Relaxed structures from a DFT study of these cases:
- MoCl5 adsorbed on a full inhibitor layer of 1-hexyne (bound by BuCCH → C6H9* + ½ H2; 5.9 per nm²) on bare Mo(110)
- the reaction MoCl5 → MoCl4* + Cl* at a full inhibitor layer of 1-hexyne (bound by BuCCH → C6H9* + ½ H2; 5.9 per nm²) on bare Mo(110)
- MoCl5 adsorbed on a full inhibitor layer of 1-hexyne (bound by BuCCH → C6H9* + ½ H2; 5.9 per nm²), less one molecule per cell, on bare Mo(110)
- the reaction MoCl5 → MoCl4* + Cl* at a full inhibitor layer of 1-hexyne (bound by BuCCH → C6H9* + ½ H2; 5.9 per nm²), less one molecule per cell, on bare Mo(110)
- the reaction MoCl5 → MoCl5* (between the inhibitors) at a full inhibitor layer of 1-hexyne (bound by BuCCH → C6H9* + ½ H2; 5.9 per nm²), less one molecule per cell, on bare Mo(110)

They can include metastable forms and reference structures, such as a clean host or a free molecule. Learned potentials proposed many of the starting structures, and made any amorphous part.

A slab (C54Cl5H81Mo89, net moment 1.6 μB), relaxed in r2SCAN+rVV10 with the first 44 atoms held:
229
Lattice="12.9631 0 0 -6.1003 11.8623 0 0 0 32.5" pbc="T T F"
Mo 6.482 0 6
Mo 9.15 0.539 6
Mo 11.819 1.078 6
Mo 1.525 1.618 6
Mo 4.194 2.157 6
Mo 6.863 2.696 6
Mo 9.532 3.235 6
Mo -0.762 3.774 6
Mo 1.906 4.314 6
Mo 4.575 4.853 6
Mo 7.244 5.392 6
Mo -3.05 5.931 6
Mo -0.381 6.47 6
Mo 2.288 7.01 6
Mo 4.957 7.549 6
Mo 7.625 8.088 6
Mo -2.669 8.627 6
Mo 0 9.166 6
Mo 2.669 9.706 6
Mo 5.338 10.245 6
Mo -4.957 10.784 6
Mo -2.288 11.323 6
Mo 0 0 8.223
Mo 2.669 0.539 8.223
Mo 5.338 1.078 8.223
Mo 8.007 1.618 8.223
Mo 10.676 2.157 8.223
Mo 0.381 2.696 8.223
Mo 3.05 3.235 8.223
Mo 5.719 3.774 8.223
Mo 8.388 4.314 8.223
Mo -1.906 4.853 8.223
Mo 0.763 5.392 8.223
Mo 3.431 5.931 8.223
Mo 6.1 6.47 8.223
Mo 8.769 7.01 8.223
Mo -1.525 7.549 8.223
Mo 1.144 8.088 8.223
Mo 3.813 8.627 8.223
Mo 6.482 9.166 8.223
Mo -3.813 9.706 8.223
Mo -1.144 10.245 8.223
Mo 1.525 10.784 8.223
Mo 4.194 11.323 8.223
Mo 6.459 0.011 10.421
Mo 11.825 1.086 10.393
Mo 9.526 3.256 10.428
Mo 7.243 5.385 10.374
Mo 9.897 5.93 10.424
Mo -0.392 6.449 10.431
Mo 4.975 7.533 10.418
Mo -2.662 8.6 10.419
Mo 2.671 9.709 10.384
Mo -4.946 10.764 10.41
Mo 9.155 0.553 10.53
Mo 1.515 1.604 10.475
Mo 4.19 2.182 10.452
Mo 6.856 2.666 10.488
Mo -0.783 3.767 10.509
Mo 1.902 4.319 10.461
Mo 4.56 4.863 10.464
Mo 2.31 7.036 10.472
Mo 7.622 8.105 10.473
Mo 0.025 9.175 10.456
Mo 5.325 10.23 10.526
Mo -2.293 11.333 10.521
Mo -0.008 0.018 12.602
Mo 2.64 0.544 12.627
Mo 5.776 3.886 12.611
Mo 8.375 4.274 12.634
Mo 0.891 5.471 12.596
Mo 6.141 6.457 12.634
Mo 8.725 6.858 12.596
Mo -1.47 7.576 12.57
Mo 1.142 8.055 12.621
Mo 1.524 10.804 12.609
Mo 7.924 1.64 12.73
Mo 3.056 3.244 12.667
Mo 3.491 5.85 12.708
Mo 3.804 8.57 12.702
Mo -3.752 9.61 12.738
Mo -1.17 10.217 12.666
Mo 4.22 11.35 12.719
Mo 10.642 2.151 12.757
Mo 0.418 2.814 12.784
Mo -1.903 4.966 12.775
Mo 6.489 9.077 12.773
Mo 5.274 1.176 12.865
C -0.6 1.562 13.936
C -3.051 8.149 13.92
C 3.123 10.219 13.948
C -0.431 4.55 14.041
C 5.085 7.803 14.046
C 7.505 10.282 13.96
C -0.146 11.297 13.95
C 4.645 2.677 14.069
C 9.358 2.91 14.08
C -4.503 11.255 14.142
C 2.18 9.234 14.158
C 6.945 0.348 14.298
C 11.435 0.602 14.281
C -2.72 6.843 14.266
C 4.337 3.979 14.378
C 6.297 7.494 14.54
C 8.23 3.395 14.588
C 0.704 4.108 14.559
H 2.888 0.796 15.161
H 1.016 7.794 15.273
C 2.084 0.069 15.394
C 1.527 8.76 15.434
C 11.133 0.161 15.7
C 7.482 0.378 15.719
C 4.289 4.772 15.67
H -2.108 5.366 15.711
H 3.388 5.401 15.667
H 5.121 5.483 15.66
C -2.71 6.278 15.666
H 8.012 7.927 15.686
H 0.723 9.47 15.67
H 1.255 0.666 15.784
C 7.004 7.532 15.85
H 5.553 11.069 15.847
H 2.009 11.347 15.814
H 3.974 11.784 15.771
H 8.161 1.216 15.86
C 7.598 3.604 15.907
C 1.126 3.796 15.941
H 7.097 4.577 15.901
H 9.229 5.974 15.905
H 6.788 2.877 16.006
H 2.144 3.416 15.958
H -2.686 10.363 15.982
H 0.489 2.948 16.224
H 7.155 6.496 16.183
C -3.5 10.945 16.431
H -1.196 7.557 16.528
H 3.152 7.791 16.476
H 11.119 2.128 16.593
H -2.822 8.2 16.615
C 2.48 8.645 16.62
H 3.125 9.534 16.643
H 5.756 1.183 16.745
H -0.014 5.436 16.749
C -2.241 7.278 16.718
H 6.222 9.357 16.688
H -4.308 10.237 16.659
H -0.289 11.299 16.686
C 6.437 0.327 16.826
C 11.509 1.126 16.814
H -0.366 1.221 16.879
H 1.718 5.651 16.892
H 5.255 3.376 17.006
C 4.359 3.995 16.992
H 9.405 4.15 16.974
C 0.919 4.907 16.973
C 6.331 8.306 16.98
H 3.524 3.298 17.094
C 8.533 3.509 17.118
H 5.319 7.922 17.147
H 8.924 2.492 17.208
H 3.896 0.453 17.438
C -3.02 11.636 17.697
H 1.589 1.354 17.827
H 1.143 7.591 17.933
C 1.719 8.521 17.933
H 0.981 9.329 17.991
H 9.879 0.601 18.107
H 3.517 5.623 18.112
H 5.264 5.591 18.113
C -2.398 6.731 18.13
H 8.167 8.56 18.065
C 7.093 0.297 18.204
C 10.974 0.624 18.15
C 4.377 4.949 18.185
H -1.781 5.832 18.247
H 1.729 11.347 18.224
H 7.668 1.216 18.344
H 7.459 4.942 18.295
H 9.529 6.403 18.267
C 7.151 8.199 18.262
H 5.185 11.443 18.283
C 2.008 0.551 18.438
C 7.797 3.903 18.392
C 0.861 4.323 18.383
H -2.59 10.888 18.37
H 6.887 3.301 18.472
H 1.697 3.629 18.519
H -0.041 3.706 18.46
H 7.26 7.139 18.524
H -4.913 11.764 18.757
H 3.364 7.765 19.13
H -1.028 8.13 19.074
H -2.72 8.619 19.136
C 2.629 8.575 19.15
H 11.14 2.496 19.227
C -2.05 7.759 19.196
H 3.184 9.517 19.182
H 6.468 10.018 19.234
H 2.425 1.02 19.33
C 11.435 1.45 19.339
H -0.509 11.042 19.312
C 6.121 0.134 19.362
H 5.366 0.925 19.373
H -0.443 1.422 19.444
H 0.072 6.076 19.399
C 6.565 8.951 19.446
C 4.357 4.243 19.535
C 0.88 5.35 19.503
H 1.821 5.903 19.521
H 9.541 4.32 19.618
H 3.474 3.612 19.652
H 5.228 3.601 19.672
C 8.614 3.743 19.664
H 5.574 8.574 19.706
H 8.882 2.698 19.83
H 2.063 8.488 20.079
H -2.138 7.347 20.203
H 6.637 0.172 20.322
H 11.016 1.081 20.276
H 7.2 8.864 20.329
H 4.351 4.961 20.357
H 8.051 4.082 20.535
H 0.768 4.868 20.475
Cl -3.159 10.539 21.239
Cl 1.263 2.356 21.595
Cl 4.265 1.436 22.251
Cl 6.871 11.338 22.3
Mo 2.145 0.438 22.439
Cl 2.251 0.269 24.649

A slab (C54Cl5H81Mo89, net moment 1.6 μB), relaxed in r2SCAN+rVV10 with the first 44 atoms held:
229
Lattice="12.9631 0 0 -6.1003 11.8623 0 0 0 32.5" pbc="T T F"
Mo 6.482 0 6
Mo 9.15 0.539 6
Mo 11.819 1.078 6
Mo 1.525 1.618 6
Mo 4.194 2.157 6
Mo 6.863 2.696 6
Mo 9.532 3.235 6
Mo -0.762 3.774 6
Mo 1.906 4.314 6
Mo 4.575 4.853 6
Mo 7.244 5.392 6
Mo -3.05 5.931 6
Mo -0.381 6.47 6
Mo 2.288 7.01 6
Mo 4.957 7.549 6
Mo 7.625 8.088 6
Mo -2.669 8.627 6
Mo 0 9.166 6
Mo 2.669 9.706 6
Mo 5.338 10.245 6
Mo -4.957 10.784 6
Mo -2.288 11.323 6
Mo 0 0 8.223
Mo 2.669 0.539 8.223
Mo 5.338 1.078 8.223
Mo 8.007 1.618 8.223
Mo 10.676 2.157 8.223
Mo 0.381 2.696 8.223
Mo 3.05 3.235 8.223
Mo 5.719 3.774 8.223
Mo 8.388 4.314 8.223
Mo -1.906 4.853 8.223
Mo 0.763 5.392 8.223
Mo 3.431 5.931 8.223
Mo 6.1 6.47 8.223
Mo 8.769 7.01 8.223
Mo -1.525 7.549 8.223
Mo 1.144 8.088 8.223
Mo 3.813 8.627 8.223
Mo 6.482 9.166 8.223
Mo -3.813 9.706 8.223
Mo -1.144 10.245 8.223
Mo 1.525 10.784 8.223
Mo 4.194 11.323 8.223
Mo 6.461 0.01 10.42
Mo 11.826 1.085 10.394
Mo 4.19 2.182 10.443
Mo 9.526 3.257 10.427
Mo 7.243 5.389 10.372
Mo 9.896 5.926 10.427
Mo -0.391 6.447 10.436
Mo 4.975 7.537 10.419
Mo -2.663 8.598 10.417
Mo 2.671 9.709 10.388
Mo -4.944 10.766 10.409
Mo 9.154 0.551 10.531
Mo 1.513 1.605 10.476
Mo 6.859 2.666 10.485
Mo -0.784 3.762 10.517
Mo 1.897 4.317 10.463
Mo 4.559 4.865 10.457
Mo 2.31 7.036 10.475
Mo 7.623 8.105 10.472
Mo 0.027 9.173 10.457
Mo 5.326 10.231 10.526
Mo -2.292 11.333 10.516
Mo -0.006 0.025 12.606
Mo 2.641 0.55 12.623
Mo 5.782 3.884 12.588
Mo 8.375 4.269 12.643
Mo 0.877 5.466 12.6
Mo 6.14 6.46 12.633
Mo 8.72 6.86 12.597
Mo -1.476 7.573 12.574
Mo 1.141 8.054 12.63
Mo 1.531 10.802 12.617
Mo 7.93 1.638 12.737
Mo 3.055 3.247 12.661
Mo 3.487 5.851 12.694
Mo 3.807 8.572 12.707
Mo -3.749 9.609 12.732
Mo -1.171 10.211 12.654
Mo 4.223 11.347 12.726
Mo 5.272 1.176 12.848
Mo 10.645 2.146 12.752
Mo 0.425 2.827 12.821
Mo -1.906 4.964 12.787
Mo 6.497 9.087 12.771
C -0.606 1.558 13.935
C -3.056 8.149 13.919
C 7.518 10.294 13.949
C -0.151 11.298 13.924
C 4.652 2.681 14.048
C 5.1 7.819 14.043
C 3.124 10.222 13.965
C 9.375 2.915 14.086
C -0.445 4.562 14.076
C -4.485 11.264 14.142
C 2.182 9.236 14.166
C 6.928 0.359 14.289
C 11.422 0.601 14.279
C 4.35 3.988 14.344
C -2.732 6.844 14.271
C 6.318 7.528 14.534
C 8.265 3.411 14.617
C 0.665 4.096 14.61
H 2.859 0.798 15.238
H 1.008 7.755 15.207
C 2.105 0.011 15.429
C 1.526 8.711 15.42
H 5.376 5.389 15.54
C 4.439 4.829 15.595
H 3.667 5.615 15.57
C 11.123 0.201 15.71
H -2.136 5.36 15.711
C -2.734 6.273 15.669
H 8.025 7.976 15.691
H 0.726 9.408 15.704
C 7.328 0.425 15.752
C 7.016 7.582 15.85
H 3.971 11.785 15.79
H 1.252 0.517 15.893
H 8.016 1.247 15.936
C 7.654 3.66 15.939
H 7.224 4.666 15.924
H 9.203 5.971 15.9
H -2.475 10.446 15.926
H 5.584 11.14 15.901
H 6.791 2.996 16.043
C 1.224 3.976 15.975
H 2.141 4.557 16.018
H 1.799 11.374 15.955
H 1.525 2.935 16.146
H 7.168 6.551 16.196
H 5.448 1.285 16.343
H 3.308 7.858 16.279
H -4.106 9.973 16.373
C -3.409 10.82 16.359
H 10.981 2.191 16.501
H -1.211 7.512 16.572
H -2.823 8.193 16.636
C 2.487 8.513 16.588
H -0.554 11.418 16.562
C 6.117 0.484 16.684
C -2.266 7.256 16.739
H 6.205 9.404 16.669
C 11.463 1.242 16.763
H -0.422 1.438 16.768
H 2.946 9.481 16.826
H 0.029 5.5 16.906
H 5.211 3.401 17.026
C 4.41 4.139 16.963
H 9.508 4.053 16.994
C 6.323 8.357 16.968
H 3.486 3.583 17.124
H -0.629 3.882 17.097
C 0.303 4.456 17.097
H 5.314 7.962 17.119
C 8.568 3.522 17.162
H 8.837 2.472 17.313
H 1.542 6.891 17.626
H 3.591 0.294 17.8
C 1.765 7.948 17.807
C -3.212 11.317 17.784
H 5.556 5.704 17.864
H 3.834 5.979 17.882
H 0.793 8.444 17.9
C 4.596 5.206 18.038
H 9.915 0.699 18.145
C 11.009 0.78 18.142
C -2.465 6.683 18.135
H 8.091 8.748 18.129
H -5.343 11.078 18.106
C 6.477 0.675 18.152
H 1.3 0.891 18.169
H -1.88 5.765 18.234
H 9.45 6.384 18.24
H 2.07 11.173 18.233
H 7.074 1.583 18.271
H 7.696 5.137 18.265
C 7.117 8.264 18.268
H 5.28 11.626 18.318
C 7.869 4.064 18.402
C 1.016 4.33 18.439
H 1.985 4.831 18.356
H -2.739 10.521 18.365
C -4.528 11.73 18.435
H 6.875 3.616 18.472
H 7.339 7.21 18.472
H 1.245 3.274 18.625
H 5.566 0.847 18.732
H 0.522 10.451 18.69
C 1.126 11.36 18.751
H 11.127 2.72 19.075
H 3.504 7.611 19.064
H -1.095 8.042 19.138
C 2.533 8.105 19.11
C -2.112 7.655 19.249
C 11.459 1.698 19.265
H -2.787 8.513 19.254
H 2.712 9.158 19.334
H 6.097 9.888 19.297
H -0.417 1.709 19.36
C 4.529 4.704 19.472
H 0.108 5.985 19.504
C 6.409 8.857 19.476
H -4.485 11.68 19.523
H 5.191 3.855 19.647
C 0.277 4.914 19.633
C 8.607 3.823 19.707
H 9.59 4.3 19.706
H 3.526 4.37 19.735
H 5.514 8.282 19.725
H -0.693 4.438 19.785
H 1.347 11.535 19.805
H 8.752 2.754 19.884
H 1.983 7.674 19.949
H 11.049 1.39 20.228
H 4.81 5.491 20.175
H -2.18 7.184 20.231
H 7.059 8.864 20.352
H 0.856 4.774 20.548
H 8.041 4.218 20.552
Cl 2.533 2.123 20.999
Cl -1.456 10.627 20.977
Cl 5.715 1.76 21.583
Mo 3.748 0.534 22.071
Cl -4.327 11.151 22.346
Cl 4.068 0.72 24.267

A slab (C54H81Mo88), relaxed in r2SCAN+rVV10 with the first 44 atoms held:
223
Lattice="12.9631 0 0 -6.1003 11.8623 0 0 0 27.5" pbc="T T F"
Mo 6.482 0 6
Mo 9.15 0.539 6
Mo 11.819 1.078 6
Mo 1.525 1.618 6
Mo 4.194 2.157 6
Mo 6.863 2.696 6
Mo 9.532 3.235 6
Mo -0.762 3.774 6
Mo 1.906 4.314 6
Mo 4.575 4.853 6
Mo 7.244 5.392 6
Mo -3.05 5.931 6
Mo -0.381 6.47 6
Mo 2.288 7.01 6
Mo 4.957 7.549 6
Mo 7.625 8.088 6
Mo -2.669 8.627 6
Mo 0 9.166 6
Mo 2.669 9.706 6
Mo 5.338 10.245 6
Mo -4.957 10.784 6
Mo -2.288 11.323 6
Mo 0 0 8.223
Mo 2.669 0.539 8.223
Mo 5.338 1.078 8.223
Mo 8.007 1.618 8.223
Mo 10.676 2.157 8.223
Mo 0.381 2.696 8.223
Mo 3.05 3.235 8.223
Mo 5.719 3.774 8.223
Mo 8.388 4.314 8.223
Mo -1.906 4.853 8.223
Mo 0.763 5.392 8.223
Mo 3.431 5.931 8.223
Mo 6.1 6.47 8.223
Mo 8.769 7.01 8.223
Mo -1.525 7.549 8.223
Mo 1.144 8.088 8.223
Mo 3.813 8.627 8.223
Mo 6.482 9.166 8.223
Mo -3.813 9.706 8.223
Mo -1.144 10.245 8.223
Mo 1.525 10.784 8.223
Mo 4.194 11.323 8.223
Mo 6.458 0.011 10.422
Mo 11.824 1.085 10.395
Mo 9.525 3.256 10.429
Mo 7.245 5.384 10.376
Mo 9.898 5.931 10.423
Mo -0.392 6.449 10.429
Mo 4.976 7.536 10.418
Mo -2.663 8.6 10.42
Mo 2.673 9.71 10.386
Mo -4.948 10.762 10.411
Mo 9.156 0.552 10.531
Mo 1.514 1.604 10.474
Mo 4.19 2.184 10.452
Mo 6.856 2.664 10.487
Mo -0.783 3.766 10.505
Mo 1.901 4.321 10.46
Mo 4.562 4.862 10.462
Mo 2.312 7.036 10.473
Mo 7.623 8.107 10.474
Mo 0.025 9.175 10.455
Mo 5.325 10.231 10.529
Mo -2.294 11.334 10.518
Mo -0.008 0.017 12.611
Mo 2.639 0.547 12.62
Mo 5.777 3.886 12.613
Mo 8.379 4.276 12.63
Mo 0.894 5.471 12.599
Mo 6.143 6.456 12.628
Mo 8.732 6.859 12.596
Mo -1.469 7.572 12.571
Mo 1.141 8.055 12.614
Mo 1.523 10.804 12.615
Mo 7.917 1.639 12.735
Mo 3.053 3.244 12.667
Mo 3.499 5.853 12.7
Mo 3.804 8.574 12.708
Mo -3.75 9.612 12.742
Mo -1.172 10.212 12.659
Mo 4.219 11.348 12.721
Mo 10.639 2.152 12.763
Mo 0.416 2.809 12.773
Mo -1.895 4.96 12.771
Mo 6.493 9.077 12.783
Mo 5.264 1.177 12.867
C -0.6 1.564 13.94
C -3.052 8.148 13.927
C -0.16 11.291 13.95
C -0.428 4.537 14.041
C 5.088 7.8 14.044
C 3.118 10.219 13.958
C 7.512 10.291 13.961
C 4.634 2.68 14.074
C 9.348 2.904 14.079
C 2.173 9.23 14.161
C -4.489 11.264 14.15
C 6.931 0.345 14.299
C 11.43 0.605 14.283
C -2.715 6.842 14.27
C 4.34 3.995 14.364
C 0.736 4.119 14.526
C 6.314 7.498 14.522
C 8.193 3.362 14.562
H 2.866 0.776 15.255
H 1.002 7.79 15.264
C 2.085 0.019 15.443
C 1.509 8.757 15.433
C 4.297 4.807 15.645
H 3.399 5.44 15.633
H 5.131 5.515 15.62
C 11.129 0.164 15.701
C 7.45 0.367 15.725
H -2.103 5.356 15.7
C -2.708 6.267 15.666
H 8.015 7.941 15.687
H 0.7 9.465 15.659
C 7.013 7.528 15.837
H 5.544 11.068 15.845
H 1.977 11.336 15.825
H 3.968 11.793 15.774
H 1.238 0.562 15.875
H 8.127 1.204 15.876
H 2.191 3.393 15.891
C 7.569 3.578 15.886
C 1.168 3.759 15.895
H 7.078 4.556 15.884
H 9.232 5.956 15.899
H -2.619 10.341 15.927
H 6.753 2.857 15.996
H 0.546 2.892 16.151
H 7.177 6.491 16.161
C -3.476 10.831 16.403
H -1.2 7.538 16.55
H 3.132 7.798 16.484
H -4.247 10.059 16.526
H 11.115 2.12 16.622
C 2.443 8.639 16.632
H 5.71 1.168 16.739
C -2.242 7.248 16.737
H -2.83 8.169 16.66
H 6.182 9.325 16.69
H 3.072 9.537 16.685
H -0.326 11.284 16.684
C 6.395 0.315 16.825
C 11.512 1.118 16.824
H 0.023 5.366 16.757
H -0.363 1.22 16.879
H 9.386 4.126 16.928
H 1.754 5.575 16.925
H 5.246 3.42 17.003
C 4.367 4.064 16.984
C 0.955 4.828 16.968
C 6.311 8.274 16.968
H 3.513 3.396 17.119
C 8.518 3.482 17.084
H 5.305 7.866 17.112
H 8.916 2.466 17.164
H 3.788 0.296 17.622
C -3.078 11.391 17.76
H 1.099 7.533 17.898
C 1.657 8.475 17.927
H 5.333 5.666 18.043
H 0.901 9.267 17.982
H 9.895 0.573 18.127
H 1.478 1.021 18.088
C 4.429 5.053 18.145
H 3.588 5.75 18.06
C -2.39 6.657 18.133
H 8.084 8.648 18.127
C 7.051 0.292 18.203
C 10.99 0.587 18.155
H -1.771 5.755 18.212
H 1.654 11.315 18.243
H 7.662 1.192 18.318
H 7.468 4.905 18.296
H 9.538 6.322 18.264
C 7.109 8.163 18.264
H -2.603 10.591 18.338
H 5.193 11.399 18.252
H -0.023 3.573 18.392
C 7.805 3.865 18.373
C 0.882 4.188 18.351
H 6.895 3.264 18.463
H 1.717 3.485 18.462
H 7.331 7.106 18.455
C 1.863 0.112 18.555
H -5.066 11.264 18.627
H -1.023 8.03 19.116
C -2.035 7.637 19.243
H 3.277 7.721 19.155
H -2.72 8.488 19.24
C 2.535 8.523 19.168
H 3.081 9.469 19.224
H 11.19 2.422 19.291
H 6.144 9.797 19.323
H -0.585 11.126 19.343
C 6.08 0.198 19.37
H 5.358 1.019 19.352
C 11.466 1.369 19.37
H 0.065 5.878 19.444
H -0.412 1.319 19.472
C 4.408 4.399 19.52
C 0.891 5.168 19.513
H 1.817 5.747 19.538
C 6.405 8.748 19.479
H 2.168 0.375 19.571
C 8.646 3.688 19.628
H 9.578 4.255 19.564
H 5.273 3.75 19.668
H 3.512 3.788 19.653
H 5.479 8.21 19.689
H 8.908 2.638 19.777
H 1.946 8.417 20.082
H -2.093 7.169 20.228
H 6.609 0.241 20.325
H 11.025 0.982 20.292
H 4.418 5.148 20.315
H 7.035 8.692 20.369
H 8.108 4.027 20.516
H 0.802 4.647 20.469

A slab (C48Cl5H72Mo89, net moment 1.8 μB), relaxed in r2SCAN+rVV10 with the first 44 atoms held:
214
Lattice="12.9631 0 0 -6.1003 11.8623 0 0 0 30" pbc="T T F"
Mo 6.482 0 6
Mo 9.15 0.539 6
Mo 11.819 1.078 6
Mo 1.525 1.618 6
Mo 4.194 2.157 6
Mo 6.863 2.696 6
Mo 9.532 3.235 6
Mo -0.762 3.774 6
Mo 1.906 4.314 6
Mo 4.575 4.853 6
Mo 7.244 5.392 6
Mo -3.05 5.931 6
Mo -0.381 6.47 6
Mo 2.288 7.01 6
Mo 4.957 7.549 6
Mo 7.625 8.088 6
Mo -2.669 8.627 6
Mo 0 9.166 6
Mo 2.669 9.706 6
Mo 5.338 10.245 6
Mo -4.957 10.784 6
Mo -2.288 11.323 6
Mo 0 0 8.223
Mo 2.669 0.539 8.223
Mo 5.338 1.078 8.223
Mo 8.007 1.618 8.223
Mo 10.676 2.157 8.223
Mo 0.381 2.696 8.223
Mo 3.05 3.235 8.223
Mo 5.719 3.774 8.223
Mo 8.388 4.314 8.223
Mo -1.906 4.853 8.223
Mo 0.763 5.392 8.223
Mo 3.431 5.931 8.223
Mo 6.1 6.47 8.223
Mo 8.769 7.01 8.223
Mo -1.525 7.549 8.223
Mo 1.144 8.088 8.223
Mo 3.813 8.627 8.223
Mo 6.482 9.166 8.223
Mo -3.813 9.706 8.223
Mo -1.144 10.245 8.223
Mo 1.525 10.784 8.223
Mo 4.194 11.323 8.223
Mo 6.457 0.016 10.426
Mo 11.814 1.09 10.41
Mo 4.188 2.178 10.436
Mo 9.519 3.237 10.431
Mo 1.901 4.331 10.428
Mo 7.249 5.391 10.379
Mo -0.36 6.45 10.435
Mo 4.969 7.54 10.423
Mo -2.658 8.601 10.416
Mo 2.671 9.714 10.395
Mo -4.952 10.765 10.422
Mo 9.16 0.558 10.54
Mo 1.506 1.597 10.459
Mo 6.855 2.674 10.481
Mo -0.792 3.759 10.496
Mo 4.566 4.865 10.457
Mo -3.031 5.92 10.465
Mo 2.314 7.032 10.491
Mo 7.631 8.094 10.471
Mo 0.032 9.174 10.467
Mo 5.332 10.242 10.545
Mo -2.294 11.33 10.515
Mo 0 0.038 12.633
Mo 2.645 0.519 12.629
Mo 3.014 3.173 12.563
Mo 5.794 3.893 12.607
Mo 8.38 4.291 12.623
Mo 0.801 5.397 12.574
Mo 6.135 6.472 12.631
Mo 8.703 6.886 12.606
Mo -1.468 7.569 12.586
Mo 1.156 8.036 12.63
Mo 1.52 10.803 12.614
Mo 7.891 1.641 12.732
Mo 0.405 2.805 12.656
Mo -1.905 5.003 12.685
Mo 3.453 5.817 12.69
Mo 3.832 8.573 12.717
Mo -1.164 10.207 12.659
Mo 10.615 2.222 12.801
Mo 6.509 9.106 12.77
Mo -3.74 9.598 12.76
Mo 4.221 11.382 12.752
Mo 5.25 1.196 12.872
C -0.588 1.667 13.94
C -0.165 11.304 13.94
C 4.559 2.748 14.014
C -3.049 8.123 13.952
C 3.123 10.226 13.953
C 7.521 10.302 13.964
C 9.257 2.899 14.106
C 5.137 7.852 14.056
C 4.2 4.085 14.179
C -2.681 6.812 14.243
C 2.191 9.228 14.157
C -4.483 11.269 14.183
C 6.91 0.36 14.309
C 11.455 0.68 14.282
C 8.081 3.35 14.545
C 6.325 7.477 14.553
H 3.602 6.011 14.963
H 1.376 3.543 15.1
H 1.231 5.307 15.118
H 1.036 7.764 15.247
C 3.921 5.002 15.335
H 2.879 0.709 15.366
C 1.532 8.738 15.422
H -2.164 5.147 15.514
C -4.031 11.837 15.507
C -2.669 6.121 15.578
C 11.191 0.283 15.726
C 7.419 0.377 15.739
H 6.862 4.562 15.745
H 8.009 7.933 15.739
H 0.711 9.429 15.65
C 7.343 3.581 15.815
C 1.448 4.422 15.758
H 9.256 5.896 15.843
H 1.99 11.375 15.812
H 4.077 11.756 15.82
H 1.224 0.529 15.929
H 8.054 1.239 15.918
H 6.508 2.872 15.878
H 4.852 5.216 15.873
C 7.016 7.486 15.873
H 5.755 11.298 15.948
H -2.686 10.25 16.014
H 7.21 6.448 16.169
C 2.853 4.538 16.319
H 10.858 2.288 16.422
H -0.586 4.125 16.445
H -0.971 7.064 16.531
H 3.206 7.847 16.474
H -4.358 9.968 16.476
C -3.57 10.73 16.45
H -2.465 7.981 16.626
C 2.459 8.632 16.63
H -0.345 11.203 16.626
C 11.424 1.401 16.731
H -0.484 1.693 16.711
H 3.162 3.576 16.74
C -2.051 6.967 16.693
H 6.051 9.221 16.713
H 3.022 9.571 16.716
C 6.366 0.227 16.838
H 5.674 1.079 16.838
C 0.405 4.326 16.853
H 9.035 4.196 17.016
C 6.271 8.187 17.007
C 8.178 3.523 17.097
H 8.6 2.523 17.233
H 2.857 5.247 17.154
H 5.308 7.694 17.171
H 0.367 5.248 17.436
H 0.65 3.52 17.549
H 3.636 0.085 17.835
H 1.3 7.344 17.907
C 1.659 8.38 17.904
H 0.764 9.013 17.883
C -3.278 11.218 17.862
H 1.305 0.898 18.103
C 11.024 0.999 18.144
H -1.936 5.376 18.145
C -2.341 6.391 18.074
H 8.044 8.653 18.137
H 1.779 11.241 18.09
C 7.044 0.079 18.2
H 9.946 0.795 18.165
H 6.933 4.917 18.151
H 9.536 6.297 18.187
H 6.431 3.264 18.32
C 7.321 3.903 18.294
C 7.075 8.165 18.303
H 11.513 0.054 18.404
H -2.9 10.372 18.446
H 7.491 1.036 18.486
H -5.336 11.13 18.522
H 7.297 7.125 18.567
C -4.488 11.817 18.563
H 10.933 3.024 18.915
Cl 3.86 2.489 19.1
H -0.7 7.337 19.138
H -0.421 10.495 19.07
C 11.375 2.06 19.179
C -1.787 7.247 19.203
H -2.207 8.256 19.17
C 2.446 8.647 19.177
H 2.849 9.664 19.185
H 5.993 9.823 19.2
H -0.507 2.198 19.259
Cl 4.512 5.648 19.31
H 3.276 7.949 19.274
C 0.035 11.456 19.32
H 5.329 0.3 19.521
C 6.346 8.823 19.466
H 1.823 0.175 19.61
C 8.046 3.82 19.628
H 8.915 4.482 19.654
H 8.403 2.806 19.824
H 5.481 8.231 19.762
H 1.815 8.529 20.059
H 11.011 1.789 20.172
Cl 1.357 5.357 20.168
H -2.024 6.819 20.178
H 0.599 11.325 20.244
H 6.997 8.923 20.336
H 7.38 4.107 20.443
Mo 3.184 4.085 20.574
Cl 1.862 2.496 21.663
Cl 4.432 4.484 22.388
